Relaxed structures: amorphous SiO2/HfO2 with an oxide layer of 75% Pm and 25% Ga

Each slab has the added oxide between SiO2 below and HfO2 above. Learned potentials melted, quenched and relaxed it. DFT then relaxed only its middle, for up to 12 steps.

A slab (Ga2Hf24O108Pm6Si24), relaxed in r2SCAN:
164
Lattice="10.5 0 0 0 10.5 0 0 0 30" pbc="T T F"
O 0.076 7.246 5.497
O 2.615 6.814 5.673
O 7.717 6.801 6.026
O 3.907 4.44 6.077
O 1.752 9.341 6.139
O 5.443 2.107 6.163
O 6.523 4.466 6.214
Si 1.427 7.761 6.248
O 3.986 0.092 6.323
O 5.176 6.732 6.315
Si 9.23 7.217 6.426
Si 3.738 6.014 6.505
O 6.92 10.473 6.509
Si 5.208 3.607 6.64
O 9.103 8.836 6.612
Si 5.449 0.635 6.843
Si 6.545 5.991 6.782
Si 2.524 10.424 7.07
O 1.488 1.186 7.296
Si 8.323 10.082 7.28
O 9.348 0.839 7.482
O 10.342 3.313 7.51
O 9.539 5.99 7.47
O 1.266 7.563 7.865
Si 0.108 1.765 7.991
O 3.376 6.123 8.09
O 5.057 3.62 8.257
Si 10.142 4.735 8.291
O 6.45 5.825 8.433
O 5.37 0.556 8.462
O 2.964 9.984 8.589
O 7.96 9.428 8.706
O 1.083 5.178 8.901
Si 2.001 6.512 8.861
Si 5.653 4.68 9.32
O 9.02 4.507 9.418
Si 4.172 0.146 9.468
O 0.393 1.623 9.607
Si 8.453 8.854 10.137
O 9.958 8.227 10.236
O 3.886 1.442 10.335
O 8.246 2.163 10.32
O 4.53 5.31 10.292
O 1.895 7.228 10.309
O 6.613 4.021 10.42
O 4.582 9.407 10.482
Si 8.182 3.772 10.554
O 7.443 7.715 10.69
Si 0.618 2.082 11.143
O 8.4 10.103 11.145
O 0.588 3.706 11.187
Si 0.59 7.601 11.224
Si 8.331 1.13 11.559
Si 4.634 5.738 11.865
O 0.118 6.22 11.936
Si 4.436 8.707 11.921
O 8.73 4.3 11.997
O 3.898 7.178 11.966
O 9.839 1.535 12.117
O 1.778 1.605 12.121
Si 6.992 7.495 12.243
Pm 3.925 2.256 12.333
Si 10.314 4.669 12.266
O 6.18 6.078 12.302
O 0.944 8.678 12.404
O 7.181 1.377 12.632
O 5.919 8.708 12.616
O 3.845 4.565 12.652
O 3.375 9.472 12.862
O 8.226 7.674 13.235
Si 2.003 9.02 13.606
O 0.291 4.26 13.754
O 4.752 0.922 14.065
Pm 0.276 1.787 14.292
Hf 6.791 0.482 14.41
O 2.097 7.731 14.594
O 8.76 10.212 14.588
O 1.718 10.357 14.551
O 2.508 2.617 14.676
Pm 2.55 4.977 14.69
O 4.616 5.816 14.884
Ga 3.244 0.955 15.101
Hf 8.44 8.295 15.12
O 7.359 6.44 15.415
O 6.906 1.951 15.56
O 6.506 9.246 15.616
Si 5.844 6.008 15.842
O 9.981 7.209 15.837
O 9.895 2.681 16.147
Ga 1.268 7.488 16.241
Pm 8.744 4.846 16.54
O 6.135 4.671 16.759
O 1.89 5.854 16.786
O 3.62 0.865 16.859
O 5.475 7.078 17.061
Pm 5.724 2.308 17.361
O 8.405 8.714 17.439
Hf 6.307 8.956 17.578
O 1.375 8.695 17.666
O 8.001 3.138 17.929
Hf 9.971 2.354 18.108
O 6.844 0.341 18.159
O 0.514 0.553 18.283
O 0.084 4.156 18.34
O 4.43 9.348 18.39
O 4.407 3.986 18.542
Hf 10.006 9.153 18.519
Hf 2.625 10.486 18.451
O 7.681 5.595 18.658
Hf 5.42 5.748 18.679
Pm 1.49 5.79 19.124
O 3.134 1.615 19.423
O 3.8 6.74 19.365
O 10.033 7.334 19.395
O 6.394 7.651 19.499
O 8.928 2.085 19.944
O 6.166 2.335 19.948
Hf 7.758 3.76 19.871
Hf 7.422 0.633 20.047
Hf 8.245 6.824 20.141
Hf 4.381 8.485 20.215
O 9.012 9.789 20.159
Hf 4.057 3.072 20.274
O 2.665 9.518 20.317
O 6.023 4.862 20.521
O 2.575 4.391 20.567
O 9.162 5.037 20.608
O 5.886 9.954 20.643
O 0.712 1.014 22.198
O 4.202 1.014 22.198
O 7.708 1.01 22.196
O 0.715 6.262 22.179
O 4.198 6.262 22.181
O 7.708 6.256 22.177
O 0.71 3.732 22.391
O 4.21 3.733 22.391
O 7.71 3.727 22.382
O 0.713 8.986 22.381
O 4.208 8.987 22.381
O 7.71 8.982 22.375
Hf 2.459 4.849 22.67
Hf 5.96 4.844 22.665
Hf 9.46 4.843 22.665
Hf 2.46 10.105 22.679
Hf 5.96 10.1 22.674
Hf 9.461 10.099 22.674
Hf 0.71 2.263 23.786
Hf 4.21 2.263 23.785
Hf 7.71 2.26 23.782
Hf 0.712 7.509 23.766
Hf 4.208 7.511 23.767
Hf 7.71 7.508 23.761
O 2.458 6.217 24.144
O 5.958 6.215 24.132
O 9.461 6.212 24.133
O 2.459 0.967 24.161
O 5.96 0.964 24.151
O 9.46 0.962 24.154
O 2.46 3.412 24.204
O 5.963 3.409 24.204
O 9.456 3.408 24.203
O 2.46 8.659 24.198
O 5.962 8.655 24.193
O 9.459 8.653 24.191

A slab (Ga2Hf24O108Pm6Si24), relaxed in r2SCAN:
164
Lattice="10.5 0 0 0 10.5 0 0 0 29" pbc="T T F"
O 3.287 2.171 5.227
O 3.533 9.895 5.171
O 1.272 0.677 5.26
O 3.229 7.18 5.521
O 9.991 2.781 5.614
O 2.45 4.68 5.738
Si 2.821 0.724 5.774
O 5.011 3.895 5.915
O 9.232 0.253 5.963
Si 0.002 1.269 6.021
O 7.404 2.807 6.07
Si 3.462 3.5 6.134
Si 3.416 8.642 6.202
Si 2.376 6.126 6.432
Si 8.826 3.444 6.542
O 8.62 5.064 6.641
O 0.836 6.633 6.594
Si 6.089 3.212 6.918
O 1.993 8.897 6.997
O 4.726 8.61 7.135
O 7.237 9.408 7.089
O 6.768 6.92 7.334
Si 8.752 9.887 7.263
O 3.221 0.674 7.38
O 9.786 8.64 7.435
Si 0.744 7.982 7.524
O 0.48 1.343 7.581
O 5.498 1.942 7.74
O 3.233 3.182 7.733
Si 7.53 5.58 7.756
Si 6.188 8.374 7.753
O 3.021 6.167 7.947
O 6.457 4.384 7.969
O 9.069 2.975 8.084
Si 3.953 1.817 8.282
O 8.807 0.345 8.582
Si 9.789 1.639 8.641
O 1.181 7.591 9.078
O 8.05 5.871 9.309
O 6.098 8.614 9.335
Si 2.571 6.764 9.384
O 3.791 1.405 9.811
O 3.662 7.829 10.007
O 10.407 1.852 10.079
O 2.445 5.614 10.469
Si 5.246 7.973 10.553
O 6.245 1.819 10.85
Si 7.487 5.972 10.854
O 5.918 6.525 10.859
Si 4.717 2.156 10.977
O 4.269 3.705 10.976
O 1.728 3.333 11.3
Si 0.464 2.382 11.484
Si 2.89 4.43 11.483
O 8.201 9.678 11.473
O 7.56 4.499 11.566
O 5.039 9.041 11.746
Pm 2.788 9.701 11.73
O 8.311 7.028 11.76
O 1.031 1.029 12.213
O 9.805 3.2 12.229
O 4.155 1.272 12.254
O 10.436 8.434 12.307
Si 8.773 8.494 12.353
Pm 6.686 0.368 12.491
Si 8.29 3.578 12.699
O 2.307 7.604 12.872
O 3.116 4.899 12.987
O 7.68 2.244 13.359
Si 0.751 7.542 13.403
O 0.1 6.058 13.504
O 2.444 10.184 13.81
Si 1.332 0.866 13.883
Ga 3.437 6.454 13.897
O 8.295 8.785 13.919
Ga 4.03 1.737 14.032
O 8.4 4.527 14.041
O 2.237 2.168 14.3
O 5.107 6.875 14.466
O 10.433 0.834 14.584
Si 9.698 5.358 14.693
O 5.344 0.605 14.762
O 0.569 8.258 14.845
O 4.699 3.221 14.889
O 0.067 4.132 15.319
O 2.424 6.23 15.423
O 8.91 6.427 15.582
Pm 9.111 2.283 15.673
Pm 6.066 5.194 15.75
Hf 9.212 8.621 15.843
Pm 5.518 8.931 15.77
Pm 2.373 3.915 15.894
Hf 5.168 2.012 16.626
O 7.017 3.093 16.625
Hf 1.892 7.942 16.55
O 7.467 8.27 16.795
O 2.03 9.892 16.753
O 9.259 10.455 16.811
O 3.916 8.008 16.897
O 3.251 1.974 17.09
O 4.558 4.174 17.162
O 10.384 7.803 17.304
O 5.103 0.085 17.369
O 9.282 3.555 17.65
O 5.801 6.423 17.712
O 1.882 3.926 18.182
O 2.113 7.206 18.43
Hf 2.21 0.298 18.473
O 0.548 1.525 18.561
Hf 7.366 7.329 18.618
Hf 7.499 3.449 18.659
O 7.442 0.226 18.773
Hf 9.465 0.158 18.831
O 5.675 2.379 18.772
Hf 4.159 7.34 18.816
Hf 3.771 3.6 18.898
Hf 0.138 3.592 19.096
O 0.743 9.55 19.212
Hf 5.622 0.064 19.263
O 7.708 5.355 19.337
O 10.46 5.545 19.29
Hf 0.302 7.492 19.265
O 5.937 8.501 19.28
O 8.826 8.604 19.473
O 3.5 9.276 19.484
O 3.233 1.77 19.643
O 8.724 2.176 19.635
O 3.677 5.487 19.61
O 4.652 0.217 21.2
O 9.904 0.207 21.215
O 4.653 3.714 21.201
O 9.906 3.708 21.217
O 4.654 7.215 21.197
O 9.905 7.211 21.218
O 2.126 0.211 21.396
O 7.378 0.22 21.407
O 2.128 3.714 21.399
O 7.38 3.717 21.406
O 2.125 7.214 21.394
O 7.382 7.218 21.406
Hf 3.245 1.963 21.682
Hf 8.496 1.967 21.701
Hf 3.244 5.466 21.681
Hf 8.497 5.466 21.702
Hf 3.244 8.963 21.679
Hf 8.496 8.969 21.7
Hf 0.663 0.209 22.794
Hf 5.904 0.219 22.789
Hf 0.665 3.71 22.796
Hf 5.906 3.718 22.789
Hf 0.664 7.211 22.796
Hf 5.906 7.218 22.786
O 1.815 1.96 23.213
O 4.615 1.97 23.157
O 7.056 1.97 23.224
O 9.873 1.96 23.17
O 1.812 5.465 23.214
O 4.613 5.471 23.155
O 7.053 5.468 23.218
O 9.869 5.459 23.174
O 1.813 8.958 23.214
O 4.613 8.968 23.153
O 7.053 8.97 23.219
O 9.869 8.967 23.173

A slab (Ga2Hf24O108Pm6Si24), relaxed in r2SCAN:
164
Lattice="10.5 0 0 0 10.5 0 0 0 29" pbc="T T F"
O 6.418 1.572 5.234
O 4.098 6.416 5.235
O 6.151 4.342 5.259
O 1.29 6.825 5.279
O 8.534 3.008 5.406
O 9.166 7.465 5.379
O 7.341 9.453 5.54
O 0.769 2.7 5.805
Si 6.956 3.012 5.803
O 6.619 6.899 5.811
O 4.811 10.078 5.799
O 10.021 4.987 5.868
Si 5.498 5.743 5.867
Si 6.309 0.128 5.993
Si 10.364 6.546 6.009
Si 2.75 7.057 5.974
Si 7.791 7.989 6.093
Si 9.867 3.431 6.214
O 2.774 8.665 6.205
O 2.642 0.963 6.263
Si 3.431 10.082 6.627
Si 2.055 2.389 6.762
O 3.116 3.634 6.782
O 6.863 2.955 7.436
O 5.06 5.32 7.373
O 2.64 6.227 7.367
O 6.517 0.387 7.578
O 10.346 6.828 7.62
Si 3.524 4.917 7.726
O 8.091 8.083 7.701
O 9.66 3.035 7.789
O 3.594 10.123 8.234
O 1.585 2.335 8.32
Si 6.589 1.735 8.463
Si 9.029 7.041 8.54
O 8.13 5.674 8.714
Si 0.292 3.018 8.95
O 3.532 4.33 9.214
O 7.885 1.657 9.426
O 5.381 1.712 9.549
O 0.802 4.45 9.532
Si 3.031 9.592 9.671
O 6.37 7.314 9.768
O 9.533 7.895 9.819
O 1.432 9.332 9.898
O 3.836 8.238 10
Si 7.077 5.888 10.095
O 10.355 2.059 10.155
O 5.762 4.916 10.367
O 5.897 9.73 10.501
O 1.209 6.823 10.579
Si 0.415 8.234 10.608
O 3.527 0.296 10.726
Si 8.872 1.585 10.665
Si 4.232 4.424 10.671
Si 5.352 8.199 10.658
Si 5.189 0.649 10.806
Si 1.308 5.27 10.839
O 2.856 5.143 11.409
O 7.947 5.86 11.436
O 8.939 0.235 11.457
O 8.527 2.865 11.706
O 4.407 3.27 11.733
O 0.226 4.75 11.986
O 5.179 7.604 12.125
O 0.031 8.495 12.14
O 5.552 1.127 12.286
Pm 2.662 1.82 12.543
Si 9.847 3.441 12.569
O 0.366 2.244 12.865
Pm 9.241 6.682 13.103
Pm 6.514 2.975 13.194
Pm 9.928 10.438 13.391
O 1.974 10.319 13.534
O 9.004 4.152 13.76
Pm 4.071 6.737 13.809
O 8.938 8.643 14.319
O 8.221 1.393 14.421
O 3.258 2.721 14.364
O 5.417 5.019 14.493
O 0.379 5.967 14.825
Si 2.391 9.75 14.982
O 5.495 7.999 15.114
O 2.333 8.117 15.088
O 5.99 2.625 15.413
O 8.335 6.167 15.397
O 3.892 10.138 15.46
Hf 4.258 3.746 15.723
Hf 9.709 4.441 15.682
O 3.037 5.489 15.683
O 0.428 2.933 15.918
Ga 8.985 7.869 15.925
O 1.322 0.053 15.986
Si 5.157 9.289 16.071
Hf 7.463 1.493 16.16
Hf 1.516 6.617 16.323
O 6.336 10.356 16.31
Pm 6.343 6.319 16.531
Ga 1.689 1.863 16.585
O 0.072 8.191 16.791
O 8.193 3.696 16.895
O 3.394 2.34 17.164
O 0.034 5.349 17.321
O 8.951 0.546 17.438
O 7.886 8.012 17.361
O 4.74 8.448 17.433
O 4.972 4.727 17.497
Hf 0.349 9.929 17.885
O 1.387 1.128 18.343
O 2.258 6.129 18.397
O 1.894 8.873 18.505
O 7.082 2.235 18.816
Hf 7.936 3.987 18.846
O 7.222 5.91 18.842
Hf 3.801 4.886 19.076
Hf 3.653 8.461 19.109
Hf 3.186 1.682 19.172
O 2.093 3.615 19.25
Hf 0.642 5.017 19.153
Hf 8.073 0.566 19.281
Hf 8.077 7.681 19.268
O 7.059 9.472 19.417
O 9.74 3.492 19.538
O 4.147 10.341 19.586
O 4.557 3.072 19.721
O 9.853 6.619 19.703
O 4.54 6.664 19.721
O 9.808 9.963 19.658
O 3.263 1.358 21.323
O 8.512 1.358 21.326
O 3.263 4.86 21.323
O 8.512 4.859 21.325
O 3.263 8.358 21.322
O 8.513 8.356 21.325
O 0.54 1.355 21.525
O 5.792 1.357 21.521
O 0.54 4.855 21.523
O 5.792 4.856 21.52
O 0.541 8.356 21.522
O 5.791 8.358 21.519
Hf 4.679 3.108 21.806
Hf 9.928 3.104 21.811
Hf 4.679 6.607 21.805
Hf 9.928 6.605 21.81
Hf 4.68 10.108 21.807
Hf 9.93 10.103 21.81
Hf 2.016 1.355 22.91
Hf 7.265 1.356 22.91
Hf 2.016 4.854 22.91
Hf 7.266 4.856 22.91
Hf 2.017 8.354 22.909
Hf 7.264 8.356 22.909
O 0.871 3.105 23.338
O 3.311 3.107 23.278
O 6.12 3.108 23.334
O 8.561 3.108 23.284
O 0.872 6.605 23.335
O 3.312 6.607 23.281
O 6.121 6.607 23.332
O 8.562 6.607 23.285
O 0.871 10.104 23.335
O 3.313 10.107 23.279
O 6.12 10.108 23.332
O 8.562 10.105 23.283

A slab (Ga2Hf24O108Pm6Si24), relaxed in r2SCAN:
164
Lattice="10.5 0 0 0 10.5 0 0 0 29" pbc="T T F"
O 5.259 4.156 5.242
O 2.559 4.74 5.173
O 4.433 6.752 5.186
O 10.474 4.151 5.51
Si 4.066 5.213 5.62
O 2.59 8.597 5.619
O 5.955 1.586 5.727
O 5.133 9.379 5.682
O 7.864 3.404 5.92
O 10.284 9.016 5.897
Si 4.122 8.143 6.026
Si 6.244 3.152 6.107
Si 1.242 4.993 6.124
O 0.971 6.608 6.156
O 7.634 10.082 6.184
Si 6.064 0.06 6.341
Si 1.165 8.214 6.327
Si 9.262 3.897 6.585
Si 8.955 9.348 6.823
O 3.843 5.244 7.22
O 9.126 5.378 7.226
O 8.441 7.936 7.397
O 4.256 7.725 7.624
O 5.896 3.523 7.653
O 1.379 4.453 7.676
O 5.434 0.229 7.841
O 9.848 2.943 7.799
O 1.408 8.662 7.86
O 6.817 6.023 8
O 9.446 10.3 8.037
Si 8.358 6.497 8.077
Si 3.867 6.323 8.413
Si 6.134 4.733 8.714
Si 0.545 3.571 8.773
O 1.59 2.532 9.381
O 4.877 5.54 9.447
O 2.633 6.796 9.391
Si 1.73 8.225 9.364
Si 5.767 10.32 9.415
O 7.301 0.222 9.488
Si 8.887 0.427 9.473
O 9.1 6.401 9.471
O 7.316 4.128 9.664
O 8.97 1.976 9.84
O 10.097 4.212 9.937
O 2.733 9.223 10.141
O 4.605 0.587 10.246
O 0.397 8.012 10.197
Si 8.672 3.477 10.335
O 5.842 8.876 10.262
Si 9.592 7.201 10.763
O 9.602 10.238 10.758
Si 2.112 2.655 10.918
O 3.482 3.556 10.881
O 8.185 7.888 11.097
Si 3.397 10.405 11.114
O 2.328 1.08 11.389
Si 6.824 8.574 11.636
Pm 3.791 7.284 11.836
O 8.376 3.461 11.915
O 1.101 3.259 11.964
O 5.791 3.998 12.107
O 10.183 6.528 12.113
Si 4.18 3.91 12.324
Si 9.15 10.181 12.335
O 3.803 9.625 12.441
O 7.511 9.891 12.357
O 5.902 7.615 12.517
Si 7.102 3.44 12.934
O 3.833 5.343 12.989
O 1.893 7.811 13.098
O 9.911 8.921 13.113
O 9.615 0.92 13.242
O 3.694 2.641 13.261
Si 0.307 7.521 13.303
O 6.596 2.01 13.47
Pm 1.269 2.034 13.802
O 7.463 4.437 14.154
Ga 5.023 1.986 14.385
O 0.012 6.916 14.751
Pm 3.082 9.252 14.759
O 1.315 0.086 14.951
O 4.884 0.254 15.024
Pm 5.566 5.618 15.167
Pm 9.355 5.071 15.419
Pm 9.552 10.372 15.411
O 0.681 3.121 15.646
O 4.318 7.536 15.608
O 4.577 3.096 15.778
O 7.639 9.122 15.801
Ga 6.504 0.033 15.864
O 7.781 1.4 15.94
O 7.57 6.312 16.037
O 2.479 8.938 17.271
O 9.818 8.887 17.305
O 9.319 3.655 17.385
O 5.334 5.806 17.373
Hf 7.979 7.749 17.364
O 9.775 1.031 17.496
O 2.563 1.435 17.496
Hf 0.744 2.419 17.516
O 2.438 6.314 17.536
O 9.783 6.331 17.464
O 5.904 0.691 17.554
Hf 4.474 2.282 17.642
O 6.225 3.34 17.735
Hf 4.216 7.546 17.654
O 6.057 8.4 17.748
Hf 7.883 2.275 17.83
Hf 0.883 7.659 17.894
O 0.934 3.935 18.802
O 4.021 3.79 18.873
Hf 6.08 4.943 19.02
Hf 9.474 5.007 19.016
Hf 2.574 10.37 18.99
Hf 2.57 5.122 19.126
O 7.968 9.093 19.124
Hf 6.031 9.936 19.138
Hf 9.659 10.206 19.08
O 7.721 6.342 19.189
O 4.165 9.068 19.196
O 0.894 9.091 19.332
O 7.885 3.84 19.431
O 4.312 1.092 19.492
O 7.877 1.085 19.464
O 0.836 1.157 19.49
O 4.288 6.354 19.549
O 0.786 6.408 19.552
O 2.559 5.239 21.157
O 6.06 5.239 21.157
O 9.561 5.239 21.156
O 2.56 10.488 21.159
O 6.059 10.489 21.159
O 9.562 10.488 21.159
O 2.559 7.766 21.349
O 2.56 2.514 21.351
O 6.06 2.514 21.353
O 9.557 2.514 21.351
O 6.06 7.765 21.352
O 9.559 7.765 21.351
Hf 0.808 1.399 21.64
Hf 4.309 1.399 21.642
Hf 7.809 1.4 21.642
Hf 0.809 6.649 21.639
Hf 4.309 6.65 21.639
Hf 7.809 6.65 21.64
Hf 2.56 3.985 22.74
Hf 6.06 3.986 22.74
Hf 9.559 3.986 22.74
Hf 2.56 9.235 22.741
Hf 6.06 9.236 22.742
Hf 9.561 9.235 22.742
O 0.81 0.03 23.116
O 4.309 0.029 23.117
O 7.809 0.028 23.116
O 0.808 5.28 23.114
O 4.308 5.28 23.114
O 7.811 5.279 23.113
O 0.809 2.838 23.163
O 4.31 2.838 23.166
O 7.809 2.837 23.169
O 0.81 8.087 23.165
O 4.309 8.088 23.166
O 7.81 8.087 23.167

A slab (Ga2Hf24O108Pm6Si24), relaxed in r2SCAN:
164
Lattice="10.5 0 0 0 10.5 0 0 0 29" pbc="T T F"
O 8.712 0.802 5.16
O 3.571 0.845 5.327
O 0.924 1.578 5.274
O 3.072 6.178 5.316
O 9.361 3.34 5.402
O 2.744 3.464 5.416
O 8.337 8.736 5.601
O 6.132 10.405 5.558
Si 9.87 1.815 5.739
O 0.664 5.128 5.723
Si 2.43 1.911 5.844
O 8.807 6.131 5.811
O 4.128 8.732 5.786
Si 7.721 10.218 5.903
Si 2.249 4.91 5.964
Si 9.651 4.77 6.146
Si 4.583 10.281 6.085
Si 3.612 7.319 6.372
Si 8.448 7.494 6.642
O 9.931 1.533 7.343
O 4.711 6.505 7.25
O 7.008 7.413 7.336
O 2.352 7.602 7.382
O 2.51 1.845 7.471
O 7.852 10.403 7.516
O 2.392 4.998 7.589
O 4.439 0.126 7.688
O 9.295 4.494 7.718
O 9.434 7.773 7.92
O 7.606 2.42 8.012
O 6.715 4.896 8.1
Si 6.062 6.389 8.11
Si 8.604 1.15 8.197
Si 2.115 6.365 8.42
Si 3.667 1.329 8.489
Si 7.96 3.932 8.471
O 4.771 2.489 8.866
O 0.746 6.625 9.218
Si 9.91 7.468 9.414
O 5.928 6.95 9.598
O 3.065 6.001 9.717
O 8.475 0.922 9.76
O 2.98 0.956 9.923
O 8.119 3.936 10.098
O 9.936 8.914 10.119
Pm 6.419 1.778 10.259
O 1.957 3.468 10.364
O 8.981 6.479 10.383
O 0.508 1.052 10.536
Si 1.9 1.87 10.759
Si 2.924 4.761 10.807
Si 0.143 10.04 11.09
Si 8.603 5.074 11.207
O 4.343 4.203 11.271
Pm 6.751 7.779 11.386
O 1.499 9.363 11.593
O 6.234 10.088 11.626
O 2.22 5.643 12.047
O 9.767 4.346 12.081
O 7.39 5.546 12.125
O 9.502 10.231 12.294
O 2.154 1.877 12.374
O 6.269 2.032 12.524
O 5.046 7.07 12.528
Pm 2.989 8.004 12.485
O 4.157 0.421 12.93
Si 5.8 0.525 12.87
Pm 5.393 4.799 13.104
O 10.247 1.983 13.436
Si 3.237 1.632 13.516
Si 9.9 3.57 13.527
Si 9.828 0.455 13.703
Ga 1.724 5.515 13.809
O 4.022 2.974 13.932
O 1.107 7.335 13.891
O 8.505 3.655 14.316
O 0.545 10.025 14.315
O 6.197 0.025 14.384
O 0.611 4.242 14.374
O 3.376 5.723 14.588
O 3.548 8.634 14.715
Si 0.357 8.455 14.79
O 8.687 0.49 14.859
O 9.29 8.163 14.94
O 2.806 1.136 15.052
O 6.152 7.389 15.395
O 5.866 4.457 15.539
Si 7.224 0.478 15.559
Hf 4.305 7.014 15.754
O 6.792 1.928 16.15
Pm 4.501 2.753 16.109
Hf 7.72 3.933 16.078
Hf 3.04 9.909 16.13
O 1.195 8.599 16.224
O 8.325 5.77 16.281
Hf 7.9 7.623 16.257
O 7.101 9.916 16.813
O 3.647 8.3 17.314
O 4.396 0.445 17.393
O 9.279 3.38 17.507
O 2.83 3.474 17.494
O 4.261 5.947 17.555
O 1.908 0.229 17.706
Pm 0.783 2.28 17.687
O 9.461 7.876 17.739
O 9.945 0.258 17.796
Hf 0.557 9.117 18.091
O 6.788 4.084 18.222
Ga 5.88 5.619 18.311
O 6.895 7.12 18.259
Hf 6.022 0.103 18.629
O 7.367 1.574 19.052
Hf 3.471 7.393 19.174
Hf 8.458 3.659 19.278
Hf 3.143 4.134 19.337
Hf 3.144 0.47 19.407
O 2.172 5.8 19.363
Hf 8.478 7.505 19.412
O 2.095 8.861 19.421
Hf 8.878 0.377 19.453
O 7.439 9.401 19.465
O 2.135 2.229 19.602
O 4.78 1.635 19.721
O 9.114 5.55 19.67
O 4.698 9.271 19.748
O 9.884 2.166 19.842
O 4.789 5.52 19.884
O 9.963 9.061 19.909
O 3.493 0.33 21.503
O 8.746 0.324 21.502
O 3.494 3.817 21.494
O 8.749 3.835 21.494
O 3.5 7.306 21.5
O 8.752 7.335 21.492
O 0.772 0.326 21.708
O 6.018 0.327 21.697
O 0.771 3.829 21.695
O 6.023 3.826 21.681
O 0.779 7.329 21.692
O 6.025 7.323 21.683
Hf 4.902 2.078 21.984
Hf 10.16 2.079 21.986
Hf 4.903 5.573 21.978
Hf 10.159 5.581 21.979
Hf 4.911 9.072 21.981
Hf 10.159 9.076 21.991
Hf 2.244 0.324 23.091
Hf 7.49 0.328 23.082
Hf 2.243 3.824 23.083
Hf 7.487 3.831 23.074
Hf 2.243 7.32 23.085
Hf 7.493 7.326 23.074
O 8.779 2.085 23.448
O 8.78 5.585 23.445
O 3.535 9.068 23.448
O 1.092 2.079 23.516
O 3.533 2.077 23.46
O 6.34 2.083 23.507
O 1.09 5.579 23.512
O 3.533 5.564 23.454
O 6.338 5.577 23.503
O 1.094 9.071 23.521
O 6.344 9.074 23.506
O 8.783 9.077 23.457

A slab (Ga2Hf24O108Pm6Si24), relaxed in r2SCAN:
164
Lattice="10.5 0 0 0 10.5 0 0 0 29" pbc="T T F"
O 4.519 5.859 5.097
O 6.736 7.377 5.236
O 4.384 8.617 5.199
O 4.951 3.143 5.432
O 5.227 0.574 5.634
O 8.844 5.83 5.575
Si 5.155 7.275 5.62
O 8.979 3.137 5.774
O 2.621 10.382 5.886
O 0.638 4.596 6.031
Si 4.517 4.554 6.088
Si 4.161 9.939 6.106
Si 8.043 7.101 6.171
O 9.036 8.365 6.233
O 8.569 0.456 6.28
O 1.422 2.11 6.341
Si 9.541 4.578 6.29
Si 5.426 1.963 6.449
Si 8.461 1.982 6.795
O 3.075 4.313 6.782
Si 1.598 0.597 6.922
Si 1.624 3.633 6.896
O 6.899 2.22 7.014
Si 9.264 9.726 7.07
O 0.322 10.137 7.114
O 5.689 4.797 7.195
O 5.017 7.252 7.247
O 7.51 6.721 7.669
O 4.37 9.854 7.745
O 4.508 1.939 7.803
O 9.303 4.631 7.924
Si 6.006 6.187 7.968
O 9.339 2.092 8.177
O 2.257 0.732 8.4
O 1.1 3.578 8.448
O 8.564 9.489 8.537
Si 3.866 0.668 8.586
Si 10.008 3.449 8.809
O 5.783 5.76 9.501
O 7.029 0.859 9.861
Si 8.074 10.11 9.969
O 4.376 0.68 10.103
O 5.589 3.038 10.222
O 9.933 3.621 10.39
Si 5.72 1.475 10.611
Si 6.047 4.56 10.567
O 7.298 8.914 10.71
O 9.289 0.062 10.937
O 7.603 4.5 10.875
O 4.953 8.042 11.399
O 1.147 9.481 11.411
Si 9.042 4.307 11.561
O 5.203 5.007 11.841
O 9.567 5.837 11.892
Si 6.407 8.327 11.909
Si 10.248 9.839 12.041
Pm 2.913 8.406 12.11
O 5.735 1.194 12.209
O 7.242 7.073 12.547
O 9.45 8.443 12.541
Si 8.855 6.941 12.817
O 9.054 3.454 12.889
Si 4.525 4.957 13.262
O 3.594 6.339 13.336
O 6.31 9.358 13.261
Si 5.277 0.185 13.406
O 3.762 10.126 13.355
O 10.277 0.137 13.468
O 3.614 3.679 13.501
O 1.876 7.923 14.171
O 9.032 6.765 14.416
O 5.607 5.204 14.475
Pm 9.754 2.292 14.584
Si 2.542 6.521 14.638
O 1.525 5.244 14.692
O 5.533 0.911 14.828
O 1.535 1.914 14.814
Ga 2.389 3.497 14.867
Pm 8.858 9.238 14.859
Pm 2.003 10.148 15.249
O 8.092 0.865 15.374
Pm 5.383 7.517 15.574
Si 6.642 1.249 15.991
Ga 5.359 4.187 15.978
O 3.409 6.496 15.969
O 0.138 8.932 16.099
O 6.715 2.911 16.166
O 3.672 3.523 16.24
O 10.344 3.778 16.173
Pm 10.25 6.03 16.17
O 7.153 8.662 16.172
O 3.846 9.186 16.168
O 6.238 0.525 17.405
O 5.857 5.288 17.402
O 1.794 10.146 17.776
O 1.675 4.877 17.909
O 8.845 4.957 17.858
O 8.984 7.551 17.891
O 1.731 2.317 17.999
O 1.708 7.566 17.952
O 5.333 7.906 17.977
O 8.903 10.125 17.96
O 8.808 2.377 18.053
Hf 3.4 8.8 18.071
Hf 0.088 8.953 18.209
Hf 7.24 8.981 18.155
O 5.26 2.855 18.315
Hf 0.024 3.583 18.252
Hf 3.319 3.582 18.263
Hf 7.186 3.688 18.277
O 3.813 10.404 19.259
Hf 5.43 1.154 19.435
O 3.702 5.168 19.447
Hf 5.392 6.347 19.374
Hf 1.855 0.952 19.469
Hf 8.847 0.974 19.516
Hf 1.801 6.233 19.473
Hf 8.845 6.265 19.489
O 0.033 5.08 19.738
O 7.038 5.122 19.71
O 0.145 10.34 19.739
O 7.013 10.358 19.707
O 7.141 7.647 19.829
O 0.087 2.33 19.949
O 7.152 2.399 19.948
O 0.079 7.625 19.92
O 3.555 7.625 19.87
O 3.463 2.337 19.958
O 1.844 1.223 21.597
O 5.337 1.221 21.598
O 8.831 1.221 21.599
O 1.841 6.479 21.572
O 5.334 6.475 21.576
O 8.833 6.476 21.573
O 1.841 3.75 21.782
O 5.336 3.748 21.793
O 8.837 3.747 21.788
O 1.843 9.006 21.77
O 5.346 9.004 21.773
O 8.841 9.005 21.771
Hf 0.089 2.635 22.08
Hf 3.588 2.632 22.084
Hf 7.086 2.633 22.085
Hf 0.092 7.89 22.051
Hf 3.593 7.887 22.052
Hf 7.091 7.886 22.055
Hf 1.84 5.228 23.161
Hf 5.337 5.228 23.168
Hf 8.838 5.227 23.163
Hf 1.844 10.466 23.174
Hf 5.343 10.465 23.177
Hf 8.841 10.465 23.176
O 0.09 1.261 23.55
O 0.088 6.519 23.522
O 3.586 6.519 23.53
O 7.086 6.52 23.531
O 3.59 1.26 23.559
O 7.086 1.262 23.56
O 0.091 4.08 23.597
O 3.585 4.077 23.605
O 7.089 4.08 23.603
O 0.093 9.317 23.589
O 3.594 9.316 23.589
O 7.095 9.316 23.594
